Relaxed structures from a DFT study of Ga on In's site in free-standing monolayer InSe

They can include metastable forms and reference structures, such as a clean host or a free molecule. Learned potentials proposed many of the starting structures, and made any amorphous part.

A slab (GaIn71Se72, charge +1, net moment 1 μB), relaxed in HSE06:
144
Lattice="24.2335 0 0 -12.1167 20.9868 0 0 0 21" pbc="T T F"
Se 4.062 2.346 7.825
Se 20.171 2.346 7.824
Se -2.024 5.854 7.834
Se 2.024 5.853 7.833
Se -8.063 16.312 7.834
Se 8.062 16.311 7.833
Se 12.117 16.296 7.823
Se -6.04 19.815 7.836
Se 6.039 19.815 7.838
Se 8.086 2.333 7.86
Se 12.117 2.332 7.864
Se 16.147 2.333 7.86
Se 6.06 5.838 7.862
Se 10.099 5.831 7.865
Se 14.135 5.831 7.864
Se 18.174 5.838 7.862
Se -4.042 9.333 7.863
Se 0 9.333 7.86
Se 4.041 9.333 7.864
Se 8.077 9.328 7.863
Se 12.117 9.326 7.865
Se 16.156 9.328 7.863
Se -6.056 12.824 7.862
Se -2.018 12.827 7.86
Se 2.019 12.827 7.86
Se 6.056 12.824 7.862
Se 10.092 12.817 7.859
Se 14.142 12.817 7.858
Se -4.035 16.322 7.858
Se 0 16.323 7.861
Se 4.035 16.322 7.858
Se -2.016 19.821 7.863
Se 2.015 19.821 7.862
Se -0.001 2.329 7.993
Se -10.104 19.825 7.973
Se 10.103 19.825 7.977
In 4.104 0.03 9.088
In 8.089 0.002 9.113
In 12.116 0.003 9.121
In 16.142 0.002 9.114
In 20.128 0.032 9.089
In 2.086 3.547 9.09
In 6.08 3.51 9.109
In 10.104 3.502 9.119
In 14.129 3.503 9.119
In 18.153 3.51 9.109
In 22.146 3.549 9.092
In -4.045 7.008 9.116
In 0.001 7.005 9.103
In 4.044 7.007 9.115
In 8.084 7 9.119
In 12.117 6.996 9.121
In 16.149 7 9.119
In -2.021 10.499 9.116
In 2.02 10.499 9.116
In 6.062 10.494 9.12
In 10.097 10.485 9.119
In 14.136 10.486 9.119
In 18.172 10.494 9.119
In -8.074 13.982 9.111
In -4.036 13.99 9.115
In 0 13.992 9.117
In 4.036 13.99 9.116
In 8.073 13.982 9.112
In 12.117 13.965 9.105
In 10.09 17.415 9.087
In 14.143 17.417 9.087
In -6.051 17.485 9.103
In -2.016 17.488 9.116
In 2.016 17.488 9.116
In 6.051 17.484 9.103
In 0 -0.002 9.189
In 4.084 0.047 11.88
In 8.078 0.002 11.915
In 12.117 0.002 11.921
In 16.154 0.002 11.916
In 20.15 0.048 11.881
In 2.085 3.52 11.884
In 6.081 3.51 11.91
In 10.103 3.502 11.919
In 14.129 3.502 11.919
In 18.153 3.51 11.91
In 22.15 3.518 11.885
In -4.039 6.997 11.918
In 0 6.996 11.903
In 4.039 6.997 11.918
In 8.083 7 11.919
In 12.117 6.996 11.922
In 16.15 7 11.919
In -2.02 10.497 11.915
In 2.02 10.496 11.915
In 6.062 10.494 11.92
In 10.096 10.487 11.919
In 14.137 10.487 11.919
In 18.172 10.494 11.92
In -8.079 13.992 11.914
In -4.038 13.993 11.915
In 0 13.993 11.917
In 4.038 13.992 11.915
In 8.079 13.992 11.914
In 12.117 13.964 11.907
In 10.113 17.424 11.878
In 14.12 17.427 11.879
In -6.06 17.49 11.903
In -2.019 17.489 11.915
In 2.018 17.489 11.916
In 6.059 17.49 11.902
Ga 12.118 20.981 11.947
Se 0.001 2.222 12.94
Se -10.192 19.877 12.956
Se 10.192 19.875 12.953
Se 4.053 2.341 13.175
Se 8.079 2.331 13.17
Se 12.116 2.332 13.176
Se 16.154 2.332 13.17
Se 20.18 2.34 13.176
Se -2.008 5.815 13.17
Se 2.008 5.815 13.17
Se 6.057 5.831 13.169
Se 10.096 5.83 13.176
Se 14.137 5.83 13.176
Se 18.176 5.831 13.168
Se -4.037 9.325 13.17
Se 0 9.318 13.163
Se 4.037 9.324 13.169
Se 8.077 9.328 13.177
Se 12.117 9.329 13.175
Se 16.156 9.328 13.176
Se -6.062 12.832 13.169
Se -2.02 12.827 13.171
Se 2.02 12.826 13.171
Se 6.062 12.832 13.169
Se 10.096 12.826 13.169
Se 14.138 12.826 13.169
Se -8.089 16.342 13.165
Se -4.049 16.33 13.164
Se 0 16.325 13.171
Se 4.048 16.33 13.165
Se 8.089 16.342 13.166
Se 12.116 16.307 13.17
Se -6.081 19.823 13.165
Se -2.026 19.821 13.17
Se 2.025 19.821 13.17
Se 6.08 19.823 13.164

A slab (GaIn71Se72), relaxed in HSE06:
144
Lattice="24.2335 0 0 -12.1167 20.9868 0 0 0 21" pbc="T T F"
Se 4.046 2.336 7.826
Se 20.186 2.337 7.827
Se -2.02 5.833 7.844
Se 2.019 5.833 7.844
Se -8.077 16.322 7.845
Se 8.075 16.321 7.845
Se 12.116 16.313 7.828
Se -6.056 19.819 7.842
Se 6.056 19.819 7.845
Se -0.001 2.298 7.886
Se 8.081 2.331 7.86
Se 12.117 2.331 7.864
Se 16.153 2.331 7.862
Se 6.059 5.833 7.86
Se 10.098 5.83 7.865
Se 14.137 5.83 7.866
Se 18.175 5.833 7.863
Se -4.039 9.328 7.869
Se 0 9.329 7.862
Se 4.039 9.328 7.867
Se 8.077 9.328 7.865
Se 12.117 9.328 7.867
Se 16.157 9.328 7.867
Se -6.059 12.825 7.868
Se -2.019 12.825 7.866
Se 2.019 12.826 7.866
Se 6.059 12.825 7.868
Se 10.095 12.824 7.863
Se 14.138 12.824 7.863
Se -4.038 16.322 7.861
Se 0 16.322 7.865
Se 4.038 16.322 7.862
Se -10.129 19.838 7.885
Se -2.019 19.821 7.865
Se 2.02 19.821 7.866
Se 10.127 19.839 7.889
In 4.04 0.006 9.084
In 12.117 0 9.12
In 20.192 0.008 9.087
In 2.027 3.496 9.085
In 6.054 3.495 9.103
In 10.098 3.497 9.117
In 14.136 3.497 9.118
In 18.179 3.495 9.106
In 22.205 3.497 9.087
In -4.034 6.991 9.115
In 0 6.992 9.105
In 4.034 6.992 9.113
In 8.077 6.996 9.117
In 12.117 6.996 9.12
In 16.156 6.996 9.12
In -6.058 10.494 9.123
In -2.019 10.493 9.12
In 2.018 10.493 9.119
In 6.059 10.493 9.121
In 10.097 10.494 9.119
In 14.137 10.494 9.12
In -8.079 13.998 9.115
In -4.039 13.992 9.119
In 0 13.991 9.12
In 4.039 13.992 9.119
In 8.079 13.998 9.115
In 12.117 13.996 9.107
In -6.062 17.492 9.103
In -2.02 17.488 9.117
In 2.02 17.488 9.118
In 6.062 17.491 9.105
In 10.102 17.483 9.087
In 14.129 17.484 9.087
In -4.045 20.984 9.111
In 4.045 20.984 9.113
In 0 0.002 9.226
Ga 0.002 -0.001 11.881
In 4.019 0.019 11.878
In 12.117 -0.001 11.919
In 20.217 0.02 11.881
In 2.025 3.468 11.879
In 6.054 3.496 11.903
In 10.097 3.496 11.916
In 14.137 3.496 11.917
In 18.18 3.495 11.906
In 22.21 3.467 11.881
In -4.027 6.981 11.916
In 0 6.981 11.904
In 4.028 6.981 11.913
In 8.076 6.996 11.916
In 12.117 6.996 11.92
In 16.158 6.996 11.918
In -6.058 10.494 11.922
In -2.018 10.49 11.918
In 2.018 10.49 11.918
In 6.058 10.494 11.921
In 10.096 10.495 11.918
In 14.138 10.495 11.919
In -8.085 14.009 11.916
In -4.041 13.994 11.918
In 0 13.991 11.92
In 4.041 13.994 11.918
In 8.085 14.008 11.916
In 12.117 13.997 11.908
In -6.07 17.496 11.903
In -2.023 17.489 11.916
In 2.023 17.489 11.917
In 6.07 17.496 11.905
In 10.125 17.499 11.881
In 14.108 17.5 11.881
In -4.057 20.984 11.911
In 4.057 20.984 11.914
Se 0.001 2.191 13.039
Se -10.216 19.892 13.04
Se 10.219 19.891 13.039
Se 4.037 2.33 13.161
Se 8.071 2.331 13.162
Se 12.117 2.332 13.171
Se 16.162 2.331 13.164
Se 20.198 2.331 13.165
Se -2.005 5.793 13.157
Se 2.007 5.793 13.155
Se 6.054 5.824 13.163
Se 10.095 5.828 13.17
Se 14.138 5.828 13.171
Se 18.18 5.824 13.165
Se -4.035 9.317 13.168
Se 0 9.313 13.165
Se 4.036 9.317 13.167
Se 8.078 9.327 13.173
Se 12.117 9.329 13.172
Se 16.156 9.327 13.174
Se -6.065 12.834 13.168
Se -2.021 12.824 13.172
Se 2.021 12.824 13.171
Se 6.065 12.833 13.167
Se 10.1 12.831 13.165
Se 14.134 12.831 13.166
Se -4.051 16.331 13.164
Se 0 16.326 13.17
Se 4.051 16.33 13.165
Se 12.117 16.327 13.166
Se -8.102 16.354 13.156
Se 8.102 16.353 13.158
Se -6.095 19.827 13.155
Se -2.03 19.823 13.165
Se 2.03 19.823 13.166
Se 6.096 19.828 13.157

A slab (GaIn71Se72, charge +2), relaxed in HSE06:
144
Lattice="24.2335 0 0 -12.1167 20.9868 0 0 0 21" pbc="T T F"
Se 4.07 2.349 7.838
Se 8.086 2.328 7.842
Se 16.147 2.328 7.841
Se 20.163 2.349 7.835
Se 6.059 5.838 7.842
Se 18.174 5.838 7.841
Se -2.024 5.861 7.825
Se 2.023 5.86 7.826
Se 0 9.334 7.839
Se 10.09 12.82 7.843
Se 14.143 12.82 7.843
Se -8.053 16.304 7.828
Se -4.034 16.32 7.842
Se 4.034 16.32 7.841
Se 8.053 16.305 7.825
Se 12.116 16.288 7.836
Se -6.03 19.808 7.829
Se 6.03 19.808 7.826
Se 12.116 2.328 7.866
Se 10.095 5.828 7.872
Se 14.138 5.828 7.871
Se -4.039 9.331 7.853
Se 4.039 9.33 7.853
Se 8.075 9.329 7.867
Se 12.117 9.33 7.872
Se 16.159 9.329 7.866
Se -6.056 12.824 7.854
Se -2.021 12.825 7.86
Se 2.02 12.825 7.861
Se 6.056 12.824 7.855
Se 0 16.325 7.861
Se -2.017 19.819 7.855
Se 2.017 19.819 7.854
Se 0 2.331 8.009
Se -10.097 19.82 8.011
Se 10.097 19.82 8.008
In 4.129 0.028 9.08
In 8.095 0.004 9.108
In 16.139 0.004 9.106
In 20.104 0.029 9.079
In 6.099 3.521 9.103
In 10.098 3.492 9.111
In 14.135 3.493 9.11
In 18.134 3.521 9.101
In 2.089 3.561 9.078
In 22.143 3.561 9.077
In -0.001 7.017 9.094
In 4.051 7.008 9.105
In 8.074 6.998 9.111
In 12.117 6.995 9.112
In 16.159 6.998 9.11
In 20.181 7.009 9.105
In -6.053 10.496 9.11
In -2.018 10.493 9.105
In 2.017 10.492 9.105
In 6.053 10.496 9.111
In 10.093 10.495 9.111
In 14.141 10.495 9.111
In 12.117 13.945 9.103
In -4.039 13.993 9.106
In -0.001 13.991 9.106
In 4.038 13.993 9.106
In 8.073 13.976 9.107
In 16.161 13.974 9.108
In 10.077 17.396 9.08
In 14.155 17.395 9.08
In -6.04 17.478 9.097
In -2.021 17.488 9.107
In 2.021 17.488 9.106
In 6.041 17.479 9.095
In 0 20.981 9.111
In -0.001 -0.001 9.197
Ga -0.001 0 11.928
In 4.106 0.043 11.882
In 8.083 0.004 11.91
In 16.151 0.004 11.908
In 20.127 0.043 11.88
In 2.091 3.534 11.88
In 6.099 3.521 11.902
In 10.097 3.491 11.914
In 14.136 3.492 11.913
In 18.135 3.521 11.901
In 22.141 3.534 11.879
In 0 7.007 11.894
In 4.046 6.997 11.907
In 8.073 6.998 11.914
In 12.117 6.995 11.917
In 16.161 6.998 11.913
In 20.188 6.998 11.907
In -6.053 10.496 11.914
In -2.017 10.489 11.906
In 2.017 10.489 11.906
In 6.053 10.496 11.914
In 10.093 10.497 11.914
In 14.142 10.497 11.914
In 12.117 13.946 11.903
In -4.041 13.995 11.908
In 0 13.991 11.908
In 4.041 13.995 11.907
In 8.08 13.986 11.909
In 16.154 13.984 11.91
In 10.102 17.409 11.881
In 14.131 17.408 11.882
In -6.049 17.483 11.897
In -2.024 17.489 11.908
In 2.024 17.489 11.908
In 6.05 17.484 11.896
In 0 20.981 11.915
Se -0.001 2.229 12.909
Se -10.187 19.873 12.911
Se 10.186 19.873 12.912
Se 4.06 2.344 13.152
Se 8.078 2.327 13.175
Se 12.117 2.328 13.159
Se 16.156 2.327 13.173
Se 20.173 2.344 13.151
Se -2.008 5.822 13.159
Se 2.008 5.822 13.16
Se 6.054 5.832 13.174
Se 10.093 5.827 13.154
Se 14.141 5.827 13.154
Se 18.179 5.831 13.173
Se -4.034 9.321 13.162
Se 0 9.319 13.163
Se 4.034 9.321 13.161
Se 8.074 9.329 13.159
Se 12.117 9.332 13.154
Se 16.16 9.329 13.159
Se -6.06 12.832 13.163
Se -2.022 12.823 13.152
Se 2.022 12.823 13.151
Se 6.061 12.832 13.161
Se 10.094 12.828 13.174
Se 14.14 12.827 13.175
Se -8.079 16.336 13.163
Se -4.046 16.327 13.166
Se 0 16.326 13.152
Se 4.046 16.327 13.164
Se 8.078 16.337 13.163
Se 12.116 16.299 13.154
Se -6.07 19.815 13.163
Se -2.026 19.819 13.163
Se 2.027 19.819 13.162
Se 6.07 19.815 13.162

A slab (GaIn71Se72, charge -1, net moment 1 μB), relaxed in r2SCAN+rVV10:
144
Lattice="24.0428 0 0 -12.0214 20.8217 0 0 0 21" pbc="T T F"
Se 4.015 2.32 7.827
Se 12.022 2.316 7.848
Se 16.028 2.316 7.841
Se 20.032 2.323 7.81
Se -2 5.787 7.832
Se 2.006 5.787 7.839
Se 14.027 5.787 7.847
Se 18.034 5.79 7.844
Se -4.007 9.255 7.85
Se 0.001 9.255 7.847
Se 8.015 9.255 7.849
Se 12.024 9.256 7.845
Se 16.031 9.257 7.843
Se -6.01 12.726 7.848
Se -2.003 12.726 7.845
Se 2.004 12.725 7.845
Se 6.012 12.724 7.843
Se 10.02 12.725 7.842
Se 14.029 12.726 7.845
Se -8.01 16.196 7.828
Se -4.005 16.196 7.843
Se 0.001 16.196 7.843
Se 4.008 16.196 7.837
Se 8.017 16.197 7.821
Se 12.028 16.189 7.812
Se -6.011 19.667 7.837
Se 2.004 19.669 7.846
Se 6.011 19.668 7.819
Se 0.003 2.281 7.885
Se 8.018 2.314 7.851
Se 6.012 5.789 7.85
Se 10.019 5.786 7.853
Se 4.009 9.253 7.853
Se -10.052 19.689 7.885
Se -2.006 19.668 7.851
Se 10.056 19.688 7.889
In 4.008 0.008 9.108
In 8.008 -0.001 9.126
In 12.022 0.003 9.124
In 16.037 0 9.112
In 20.03 0.013 9.092
In 2.012 3.471 9.109
In 6.01 3.471 9.118
In 10.019 3.471 9.127
In 14.027 3.472 9.12
In 18.038 3.471 9.108
In 22.032 3.47 9.099
In -3.999 6.938 9.12
In 0.001 6.938 9.117
In 4.005 6.938 9.127
In 8.015 6.943 9.128
In 12.024 6.944 9.124
In 16.031 6.945 9.12
In -6.01 10.413 9.124
In -2.002 10.413 9.121
In 2.003 10.412 9.123
In 6.013 10.413 9.126
In 10.02 10.413 9.12
In 14.028 10.412 9.119
In -8.014 13.89 9.119
In -4.007 13.884 9.121
In 0 13.883 9.12
In 4.009 13.883 9.116
In 8.016 13.889 9.112
In 12.023 13.888 9.112
In 10.026 17.343 9.095
In 14.022 17.347 9.095
In -6.013 17.353 9.112
In -2.003 17.352 9.121
In 2.006 17.353 9.116
In 6.016 17.357 9.099
In 0.004 0.006 9.256
Ga 0.001 0.004 11.895
In 3.987 0.019 11.89
In 7.997 0 11.916
In 12.022 0.001 11.912
In 16.049 -0.001 11.901
In 20.053 0.022 11.874
In 2.012 3.446 11.891
In 22.034 3.446 11.882
In 6.013 3.473 11.907
In 10.018 3.47 11.915
In 14.028 3.471 11.907
In 18.038 3.469 11.897
In -3.991 6.928 11.909
In 0.003 6.929 11.905
In 3.999 6.928 11.917
In 8.013 6.944 11.916
In 12.023 6.943 11.912
In 16.032 6.944 11.907
In -6.008 10.414 11.913
In -2 10.411 11.909
In 2.004 10.41 11.91
In 6.011 10.415 11.914
In 10.019 10.416 11.908
In 14.027 10.414 11.907
In -8.019 13.902 11.909
In -4.007 13.887 11.908
In 0.002 13.884 11.908
In 4.011 13.886 11.903
In 8.021 13.901 11.901
In 12.022 13.893 11.901
In -6.017 17.359 11.9
In -2.003 17.354 11.908
In 2.01 17.354 11.903
In 6.024 17.362 11.888
In 10.048 17.36 11.877
In 14.005 17.367 11.878
Se 0 2.175 13.065
Se -10.139 19.736 13.065
Se 10.135 19.737 13.051
Se 4.011 2.314 13.188
Se 8.012 2.315 13.189
Se 12.025 2.315 13.187
Se 16.036 2.313 13.175
Se 20.037 2.313 13.182
Se -1.988 5.751 13.18
Se 1.992 5.753 13.185
Se 6.01 5.783 13.19
Se 10.018 5.785 13.187
Se 14.029 5.785 13.183
Se 18.038 5.781 13.176
Se -4.001 9.247 13.181
Se 0.002 9.244 13.181
Se 4.006 9.248 13.185
Se 8.016 9.259 13.188
Se 12.023 9.259 13.185
Se 16.03 9.257 13.186
Se -6.016 12.736 13.182
Se -2.003 12.727 13.184
Se 2.008 12.727 13.181
Se 6.018 12.736 13.179
Se 10.018 12.734 13.176
Se 14.023 12.732 13.176
Se -8.034 16.228 13.177
Se -4.014 16.204 13.18
Se 0.005 16.2 13.181
Se 4.023 16.204 13.172
Se 8.037 16.226 13.168
Se 12.026 16.203 13.181
Se -6.046 19.669 13.181
Se -2.01 19.668 13.184
Se 2.016 19.668 13.176
Se 6.046 19.671 13.17

A slab (GaIn71Se72, charge -2), relaxed in r2SCAN+rVV10:
144
Lattice="24.0428 0 0 -12.0214 20.8217 0 0 0 21" pbc="T T F"
Se 4.018 2.32 7.807
Se 8.018 2.312 7.843
Se 12.024 2.314 7.845
Se 16.03 2.313 7.843
Se 20.031 2.319 7.809
Se -2 5.785 7.827
Se 2.005 5.784 7.829
Se 6.014 5.787 7.842
Se 10.021 5.784 7.847
Se 14.028 5.785 7.847
Se 18.035 5.788 7.845
Se -4.006 9.255 7.847
Se 0.002 9.256 7.841
Se 4.011 9.254 7.846
Se 8.018 9.257 7.845
Se 12.024 9.256 7.846
Se 16.033 9.256 7.844
Se -2.001 12.726 7.845
Se 2.006 12.726 7.844
Se 6.014 12.726 7.847
Se 10.019 12.725 7.843
Se -8.01 16.196 7.821
Se -4.002 16.196 7.842
Se 0.003 16.196 7.844
Se 4.01 16.196 7.841
Se 8.019 16.196 7.83
Se 12.028 16.189 7.811
Se -6.008 19.664 7.832
Se -2.002 19.667 7.847
Se 2.006 19.667 7.849
Se 6.013 19.664 7.825
Se 0.004 2.272 7.883
Se -6.011 12.727 7.853
Se 14.029 12.726 7.852
Se -10.052 19.685 7.893
Se 10.056 19.685 7.888
In 4.013 0.015 9.097
In 8.011 -0.002 9.121
In 12.023 0.002 9.125
In 16.039 -0.002 9.118
In 20.033 0.011 9.095
In 2.018 3.467 9.096
In 6.009 3.469 9.109
In 10.02 3.469 9.121
In 14.028 3.47 9.121
In 18.04 3.469 9.11
In 22.033 3.469 9.095
In -3.998 6.938 9.119
In 0.002 6.938 9.109
In 4.005 6.937 9.118
In 8.016 6.943 9.12
In 12.024 6.943 9.123
In 16.032 6.944 9.122
In -6.009 10.411 9.126
In -2 10.412 9.12
In 2.005 10.412 9.119
In 6.014 10.412 9.123
In 10.02 10.414 9.122
In 14.029 10.41 9.123
In -8.013 13.895 9.123
In -4.003 13.884 9.122
In 0.002 13.883 9.121
In 4.009 13.883 9.119
In 8.018 13.888 9.119
In 12.021 13.89 9.114
In 10.031 17.343 9.1
In 14.026 17.341 9.101
In -6.013 17.351 9.108
In -2 17.353 9.12
In 2.008 17.351 9.12
In 6.018 17.355 9.109
In 0.001 0.002 9.261
Ga 0.001 0.002 11.902
In 3.989 0.021 11.881
In 12.023 0 11.916
In 20.055 0.019 11.88
In 2.014 3.442 11.882
In 22.038 3.446 11.881
In 6.009 3.468 11.902
In 10.02 3.469 11.912
In 14.029 3.47 11.912
In 18.04 3.469 11.902
In -3.991 6.929 11.912
In 0.003 6.928 11.9
In 3.998 6.927 11.911
In 8.015 6.942 11.911
In 12.024 6.943 11.914
In 16.033 6.943 11.913
In -6.007 10.412 11.918
In -1.999 10.409 11.911
In 2.005 10.409 11.91
In 6.012 10.412 11.914
In 10.021 10.414 11.913
In 14.029 10.411 11.914
In -8.018 13.906 11.916
In -4.006 13.886 11.912
In 0.002 13.883 11.913
In 4.011 13.885 11.91
In 8.022 13.899 11.912
In 12.019 13.889 11.906
In -6.02 17.354 11.899
In -2.003 17.353 11.911
In 2.01 17.352 11.911
In 6.025 17.359 11.9
In 10.049 17.359 11.886
In 14.005 17.355 11.885
In -4.023 20.818 11.914
In 4.029 20.819 11.911
Se 0.003 2.179 13.064
Se -10.135 19.733 13.059
Se 10.135 19.735 13.062
Se 4.01 2.314 13.188
Se 8.011 2.314 13.183
Se 12.025 2.315 13.19
Se 16.038 2.313 13.182
Se 20.042 2.314 13.184
Se -1.986 5.751 13.178
Se 1.993 5.751 13.176
Se 6.01 5.78 13.182
Se 10.019 5.784 13.187
Se 14.03 5.784 13.188
Se 18.039 5.781 13.181
Se -4 9.246 13.186
Se 0.003 9.242 13.181
Se 4.006 9.245 13.183
Se 8.017 9.255 13.189
Se 12.024 9.257 13.191
Se 16.032 9.255 13.193
Se -6.015 12.734 13.184
Se -2.003 12.724 13.187
Se 2.008 12.724 13.186
Se 6.018 12.733 13.184
Se 10.02 12.73 13.186
Se 14.025 12.731 13.179
Se -8.032 16.228 13.189
Se -4.015 16.204 13.182
Se 0.003 16.198 13.188
Se 4.022 16.202 13.182
Se 8.037 16.223 13.179
Se 12.027 16.199 13.193
Se -6.046 19.667 13.174
Se -2.01 19.667 13.186
Se 2.016 19.667 13.183
Se 6.049 19.67 13.18

A slab (GaIn71Se72, charge -2), relaxed in r2SCAN+rVV10:
144
Lattice="24.0428 0 0 -12.0214 20.8217 0 0 0 21" pbc="T T F"
Se 4.021 2.324 7.806
Se 8.021 2.315 7.844
Se 12.027 2.317 7.846
Se 16.032 2.317 7.845
Se 20.033 2.324 7.81
Se -1.998 5.788 7.828
Se 2.007 5.787 7.829
Se 6.017 5.79 7.842
Se 10.023 5.788 7.847
Se 14.031 5.789 7.848
Se 18.038 5.792 7.847
Se -4.003 9.259 7.849
Se 0.005 9.259 7.842
Se 4.013 9.257 7.846
Se 8.02 9.261 7.844
Se 12.027 9.26 7.846
Se 16.036 9.26 7.845
Se -1.999 12.73 7.846
Se 2.008 12.73 7.844
Se 6.017 12.729 7.846
Se 10.021 12.73 7.84
Se 14.032 12.728 7.85
Se -8.007 16.198 7.818
Se -4 16.2 7.842
Se 0.006 16.2 7.845
Se 4.013 16.2 7.842
Se 8.022 16.199 7.829
Se 12.032 16.194 7.818
Se -6.007 19.666 7.834
Se -2 19.671 7.848
Se 6.016 19.668 7.828
Se 0.006 2.275 7.889
Se -6.009 12.731 7.854
Se -10.049 19.69 7.89
Se 2.009 19.671 7.85
Se 10.057 19.689 7.886
In 4.014 0.019 9.097
In 8.013 0.002 9.122
In 12.025 0.005 9.126
In 16.041 0.002 9.12
In 20.036 0.016 9.097
In 2.021 3.47 9.097
In 6.011 3.472 9.109
In 10.022 3.473 9.122
In 14.03 3.474 9.122
In 18.042 3.472 9.111
In 22.034 3.473 9.099
In -3.995 6.941 9.12
In 0.005 6.94 9.11
In 4.007 6.94 9.118
In 8.019 6.947 9.12
In 12.027 6.946 9.123
In 16.034 6.947 9.123
In -6.006 10.415 9.127
In -1.997 10.416 9.121
In 2.008 10.415 9.119
In 6.016 10.415 9.122
In 10.023 10.419 9.121
In 14.032 10.414 9.123
In -8.013 13.898 9.122
In -4.002 13.888 9.122
In 0.005 13.887 9.121
In 4.012 13.887 9.119
In 8.021 13.892 9.118
In 12.024 13.891 9.114
In -10.01 17.348 9.099
In 10.031 17.348 9.101
In -6.012 17.352 9.108
In -1.998 17.356 9.121
In 2.011 17.355 9.121
In 6.022 17.358 9.109
In 0.003 0.001 9.261
Ga 0 0.003 11.904
In 3.991 0.026 11.88
In 8 0 11.914
In 12.025 0.004 11.917
In 16.053 0.001 11.913
In 20.057 0.025 11.882
In 2.018 3.445 11.883
In 6.012 3.473 11.902
In 10.022 3.473 11.912
In 14.032 3.474 11.913
In 18.042 3.473 11.903
In 22.039 3.45 11.884
In -3.988 6.932 11.913
In 0.005 6.932 11.901
In 4 6.93 11.911
In 8.019 6.947 11.91
In 12.027 6.946 11.915
In 16.036 6.947 11.914
In -6.004 10.416 11.919
In -1.997 10.413 11.912
In 2.008 10.413 11.91
In 6.015 10.417 11.914
In 10.024 10.421 11.912
In 14.032 10.415 11.914
In -8.018 13.91 11.916
In -4.004 13.89 11.913
In 0.005 13.887 11.913
In 4.014 13.889 11.91
In 8.026 13.903 11.912
In 12.023 13.892 11.906
In -10.024 17.363 11.883
In -6.017 17.355 11.899
In -2 17.357 11.912
In 2.014 17.356 11.912
In 6.03 17.363 11.901
In 10.05 17.364 11.886
Se 0.006 2.181 13.063
Se -10.129 19.737 13.059
Se 10.137 19.739 13.065
Se 4.014 2.316 13.189
Se 8.013 2.317 13.183
Se 12.027 2.319 13.19
Se 16.04 2.317 13.184
Se 20.043 2.318 13.188
Se -1.982 5.755 13.182
Se 1.996 5.753 13.177
Se 6.014 5.784 13.18
Se 10.021 5.788 13.187
Se 14.032 5.788 13.189
Se 18.042 5.785 13.183
Se 0.006 9.246 13.181
Se 4.009 9.249 13.183
Se -3.997 9.25 13.187
Se 8.021 9.261 13.188
Se 12.026 9.262 13.19
Se 16.035 9.26 13.194
Se -6.013 12.739 13.184
Se -2 12.729 13.187
Se 2.011 12.728 13.186
Se 6.021 12.736 13.184
Se 10.022 12.735 13.188
Se 14.027 12.734 13.181
Se -8.028 16.231 13.192
Se -4.011 16.208 13.183
Se 0.007 16.202 13.188
Se 4.026 16.206 13.182
Se 8.04 16.225 13.182
Se 12.034 16.206 13.185
Se -6.047 19.669 13.171
Se -2.009 19.671 13.187
Se 2.018 19.671 13.184
Se 6.051 19.673 13.181
